Relaxed crystal structures

SrAu2Ga5 (P4mm), relaxed in r2SCAN:
{"group": "P4mm", "cell": {"a": 4.398, "c": 8.375}, "sites": [["Sr", "1a", 0, 0, 0], ["Au", "1a", 0, 0, 0.5009], ["Au", "1b", 0.5, 0.5, 0.1525], ["Ga", "1b", 0.5, 0.5, 0.8489], ["Ga", "2c", 0.5, 0, 0.3253], ["Ga", "2c", 0.5, 0, 0.6731]]}

SrCd2Ga2 (I4/mmm), relaxed in r2SCAN:
{"group": "I4/mmm", "cell": {"a": 4.54, "c": 11.347}, "sites": [["Sr", "2a", 0, 0, 0], ["Cd", "4d", 0, 0.5, 0.25], ["Ga", "4e", 0, 0, 0.3906]]}

SrIn2Ga2 (I4/mmm), relaxed in r2SCAN:
{"group": "I4/mmm", "cell": {"a": 4.682, "c": 11.247}, "sites": [["Sr", "2a", 0, 0, 0], ["In", "4d", 0, 0.5, 0.25], ["Ga", "4e", 0, 0, 0.3899]]}

SrTl2Ga2 (I4/mmm), relaxed in r2SCAN:
{"group": "I4/mmm", "cell": {"a": 4.839, "c": 11.239}, "sites": [["Sr", "2a", 0, 0, 0], ["Tl", "4d", 0, 0.5, 0.25], ["Ga", "4e", 0, 0, 0.3904]]}

SrGa2Sn2 (I4/mmm), relaxed in r2SCAN:
{"group": "I4/mmm", "cell": {"a": 5.019, "c": 10.296}, "sites": [["Sr", "2a", 0, 0, 0], ["Sn", "4d", 0, 0.5, 0.25], ["Ga", "4e", 0, 0, 0.3791]]}

SrInGa2Pb (I-4m2), relaxed in r2SCAN:
{"group": "I-4m2", "cell": {"a": 4.921, "c": 10.931}, "sites": [["Sr", "2a", 0, 0, 0], ["In", "2c", 0, 0.5, 0.25], ["Pb", "2d", 0, 0.5, 0.75], ["Ga", "4e", 0, 0, 0.3866]]}

SrCd3Ga2 (P6/mmm), relaxed in r2SCAN:
{"group": "P6/mmm", "cell": {"a": 6.072, "c": 4.454}, "sites": [["Sr", "1a", 0, 0, 0], ["Ga", "2c", "1/3", "2/3", 0], ["Cd", "3g", 0.5, 0, 0.5]]}

SrGa3Sn (I4mm), relaxed in r2SCAN:
{"group": "I4mm", "cell": {"a": 4.748, "c": 10.565}, "sites": [["Sr", "2a", 0, 0, 0], ["Ga", "4b", 0, 0.5, 0.2591], ["Ga", "2a", 0, 0, 0.3644], ["Sn", "2a", 0, 0, 0.6195]]}

SrTlInGa2 (I-4m2), relaxed in r2SCAN:
{"group": "I-4m2", "cell": {"a": 4.763, "c": 11.234}, "sites": [["Sr", "2a", 0, 0, 0], ["In", "2c", 0, 0.5, 0.25], ["Tl", "2d", 0, 0.5, 0.75], ["Ga", "4e", 0, 0, 0.3901]]}
